Relaxed structures: I41/amd Sn(100) on P-62m Pt2Ge(11-21)

6 cells of Sn(100) on 2 of Pt2Ge(11-21), with [001] along [11-2-6]; the film is strained by +2.2% and −0.4% in the plane and −1.3% along its normal. The learned potential PET-MAD placed the film on the substrate, for up to three pairs of terminations. DFT then relaxed up to 6 Å on each side of the interface, with the rest of the substrate held and the rest of the film rigid, and the same atoms of each slab alone.

The interface (Ge30Pt60Sn48), relaxed in r2SCAN+rVV10:
138
Lattice="-6.2832 7.478 0 -8.9001 -7.478 0 0 0 35.84" pbc="T T F"
Ge -14.57 -0.721 7.047
Ge -6.979 -0.721 7.047
Pt -12.992 -2.595 7.33
Pt -5.4 -2.595 7.33
Pt -8.419 -5.741 7.601
Pt -9.379 -0.174 7.598
Pt -1.788 -0.175 7.598
Pt -7.11 1.737 7.601
Pt -9.848 2.682 7.606
Pt -2.256 2.682 7.606
Ge -6.131 -4.897 7.664
Ge -10.595 -2.288 7.661
Ge -3.003 -2.288 7.661
Ge -4.822 2.581 7.664
Pt -8.114 -2.889 8.015
Pt -12.24 0.031 8.005
Pt -4.648 0.031 8.005
Pt -6.806 4.59 8.015
Ge -10.164 -5.964 9.482
Ge -8.856 1.514 9.482
Pt -14.789 -0.457 9.614
Pt -7.197 -0.457 9.614
Pt -10.245 -3.321 9.906
Pt -11.451 2.045 9.904
Pt -3.859 2.045 9.904
Pt -8.937 4.157 9.906
Pt -5.399 -2.617 10.059
Pt -4.09 4.861 10.059
Pt -7.934 -5.2 10.411
Pt -10.001 -0.553 10.405
Pt -2.409 -0.553 10.405
Pt -6.626 2.278 10.411
Ge -8.037 -2.539 10.562
Ge -12.589 -0.004 10.553
Ge -4.997 -0.004 10.553
Ge -6.728 4.939 10.562
Ge -11.853 -3.962 11.845
Ge -10.544 3.516 11.845
Pt -8.892 1.548 12.013
Pt -1.3 1.548 12.013
Pt -6.779 -3.517 12.387
Pt -11.859 -1.407 12.387
Pt -4.267 -1.407 12.387
Pt -7.058 -0.635 12.446
Pt -5.47 3.961 12.387
Pt -5.75 6.843 12.446
Pt -9.617 -3.199 12.78
Pt -11.683 1.444 12.78
Pt -4.091 1.444 12.78
Pt -8.309 4.279 12.78
Ge -7.94 -5.635 12.948
Ge -9.618 -0.611 12.91
Ge -2.025 -0.609 12.98
Ge -6.623 1.838 12.966
Ge -6.272 -1.924 14.386
Pt -10.758 3.716 14.383
Pt -3.17 3.661 14.426
Ge -4.973 5.539 14.372
Pt -9.321 1.2 14.882
Pt -1.665 1.174 14.934
Pt -8.811 -1.65 14.982
Pt -7.342 -4.101 15.12
Pt -11.678 -1.053 15.078
Pt -14.129 0.516 15.078
Pt -6.54 0.528 15.113
Pt -6.042 3.359 15.098
Pt -7.503 5.803 15.089
Pt -4.092 -1.026 15.15
Ge -11.83 1.514 15.306
Ge -9.824 -3.901 15.384
Ge -4.182 1.507 15.367
Ge -8.546 3.577 15.386
Ge -8.57 -0.141 16.914
Ge -1.062 -0.235 17.055
Pt -5.266 -4.192 17.182
Ge -12.321 -1.79 17.275
Ge -4.853 -1.734 17.344
Pt -11.098 0.408 17.447
Ge -6.468 2.801 17.401
Pt -3.864 3.204 17.402
Ge -7.76 -4.458 17.515
Pt -10.171 -5.18 17.617
Pt -9.793 -2.246 17.648
Pt -3.509 0.41 17.626
Pt -8.956 2.385 17.614
Pt -5.823 5.191 17.83
Pt -14.032 0.536 17.957
Pt -6.425 0.384 18.092
Pt -8.696 5.245 18.155
Pt -6.995 -2.411 18.731
Sn -11.215 -3.601 19.659
Sn -10.424 3.698 19.67
Sn -4.726 1.935 19.776
Sn -11.888 1.043 19.9
Sn -9.351 -6.118 20.134
Sn -9.152 -1.339 20.082
Sn -8.094 1.428 20.1
Sn -2.739 -0.506 20.183
Sn -7.064 4.303 20.178
Sn -13.681 -1.3 20.272
Sn -5.648 -1 20.52
Sn -7.452 -4.035 20.783
Sn -11.041 0.196 22.847
Sn -10.669 -4.858 22.902
Sn -9.096 -2.3 22.931
Sn -14.764 0.159 22.929
Sn -10.352 4.039 22.879
Sn -12.694 -2.366 23.039
Sn -4.546 1.546 23.007
Sn -2.411 -0.987 23.107
Sn -8.427 1.648 23.076
Sn -6.614 4.02 23.114
Sn -6.515 -0.762 23.207
Sn -6.596 -4.941 23.346
Sn -10.136 -5.328 25.939
Sn -7.506 -3.949 25.936
Sn -12.231 -2.836 25.939
Sn -5.686 -1.589 25.939
Sn -9.6 -1.456 25.936
Sn -14.325 -0.343 25.939
Sn -3.056 -0.21 25.936
Sn -7.781 0.903 25.939
Sn -11.695 1.036 25.936
Sn -5.15 2.283 25.936
Sn -9.875 3.396 25.939
Sn -7.245 4.775 25.936
Sn -8.64 -7.122 28.779
Sn -6.908 -4.664 28.77
Sn -10.735 -4.629 28.779
Sn -4.19 -3.383 28.779
Sn -9.003 -2.171 28.77
Sn -12.829 -2.137 28.779
Sn -6.285 -0.89 28.779
Sn -2.458 -0.925 28.77
Sn -11.097 0.322 28.77
Sn -8.379 1.602 28.779
Sn -4.552 1.568 28.77
Sn -6.647 4.061 28.77

The strained slab of I41/amd Sn(100) alone (Sn48), relaxed in r2SCAN+rVV10:
48
Lattice="-6.2832 7.478 0 -8.9001 -7.478 0 0 0 21.6" pbc="T T F"
Sn -9.75 -5.833 6.642
Sn -7.81 -3.624 6.644
Sn -11.844 -3.342 6.643
Sn -5.3 -2.094 6.642
Sn -9.905 -1.132 6.642
Sn -13.939 -0.848 6.644
Sn -3.36 0.115 6.644
Sn -7.394 0.397 6.644
Sn -11.998 1.36 6.642
Sn -5.455 2.607 6.642
Sn -9.489 2.891 6.643
Sn -7.548 5.099 6.642
Sn -10.995 0.165 9.25
Sn -6.545 3.904 9.25
Sn -8.658 -7.134 9.252
Sn -6.806 -4.821 9.251
Sn -10.752 -4.642 9.251
Sn -4.208 -3.395 9.251
Sn -8.9 -2.327 9.25
Sn -12.847 -2.149 9.252
Sn -2.356 -1.082 9.251
Sn -6.302 -0.903 9.251
Sn -4.45 1.412 9.25
Sn -8.397 1.59 9.252
Sn -10.093 -5.422 12.173
Sn -7.463 -4.043 12.17
Sn -12.188 -2.93 12.173
Sn -5.643 -1.683 12.173
Sn -9.557 -1.55 12.17
Sn -14.282 -0.437 12.173
Sn -3.013 -0.304 12.17
Sn -7.738 0.809 12.173
Sn -11.652 0.942 12.17
Sn -5.107 2.188 12.17
Sn -9.832 3.302 12.173
Sn -7.202 4.681 12.17
Sn -8.597 -7.216 15.014
Sn -6.865 -4.758 15.004
Sn -10.692 -4.723 15.014
Sn -4.147 -3.477 15.014
Sn -8.959 -2.265 15.004
Sn -12.786 -2.231 15.014
Sn -6.242 -0.984 15.014
Sn -2.415 -1.019 15.004
Sn -11.054 0.228 15.004
Sn -8.336 1.509 15.014
Sn -4.509 1.474 15.004
Sn -6.604 3.967 15.004
